Orthorhombic KRbBr2F2 from first principles

This crystal was derived from CsIF (I4/mmm; itself a constructed crystal) by replacing Cs by Rb, then replacing I by Br, then making a 1 + 1 superlattice of Rb and K (110) planes (on the ordered crystal's own axes).

Method
We optimised the atoms and lattice with plane-wave HSE06 in VASP, keeping the symmetry. We then ran G0W0@r2SCAN (VASP) on the result. For comparison we relaxed it with r2SCAN (VASP).

Computing times, on virtual CPUs of a shared Intel Xeon server
Method | k-points | One run
HSE06 (VASP) | 2×2×2 | 4.2 min on 4 CPUs
r2SCAN (VASP) | 5×5×5 | 5.3 min on 4 CPUs
TM (VASP) | 5×5×5 | 5.3 min on 4 CPUs
LAK (VASP) | 5×5×5 | 11 min on 4 CPUs
M05-2X (VASP) | 3×3×3 | 4.7 min on 16 CPUs
G0W0@r2SCAN (VASP) | 2×2×2 | 16 min on 16 CPUs
evGW@r2SCAN (VASP) | 2×2×2 | 19 min on 16 CPUs
One run is the wall time to compute the 12-atom cell from scratch, at fixed geometry with those k-points, plus any analysis of its bands, orbitals and charges, which differs between methods. Semilocal runs correct the energies, forces and stresses of HSE06 (VASP) for a coarse k-mesh, and a single run's time leaves them out.

The G0W0@r2SCAN gap is rough, as its basis and k-mesh aren't fully converged. The formation energy's elemental references include the Br2 molecule. The HSE06 k-mesh is coarse, which can put its gap about 0.1 eV off.

Structure
The crystal is orthorhombic (Cmmm). Its primitive cell in POSCAR format:
KRbBr2F2
1.0
0 0 5.6398
5.6439 0 0
-2.8219 9.8693 0
F Br K Rb
4 4 2 2
Direct
0 0.6881 0.3761
0.5 0.186 0.3719
0 0.3119 0.6239
0.5 0.814 0.6281
0 0.559 0.1181
0.5 0.0591 0.1183
0 0.441 0.8819
0.5 0.9409 0.8817
0 0.8212 0.6424
0 0.1788 0.3576
0.5 0.3264 0.6528
0.5 0.6736 0.3472

Properties
Property | Method and value
Band gap (eV) | HSE06 gives 3.52, G0W0@r2SCAN gives 5.47, r2SCAN gives 2.40
Formation energy (eV/atom) | HSE06 gives −1.881, r2SCAN gives −2.028
Volume per atom (Å³) | HSE06 gives 26.18, r2SCAN gives 25.34
Harmonic-mean electron mass (m_e) | r2SCAN gives 1.280

In HSE06 the gap is indirect; the valence edge is mainly Br p; the conduction edge is mainly Br p. evGW@r2SCAN tends to overestimate gaps. The self-consistent evGW@r2SCAN in the program VASP gives a band gap of 6.27 eV.

Stability
At 0 K, the machine-learned potential PET-MAD-S 1.6+D3(BJ) finds no imaginary vibration in a supercell of 48 atoms.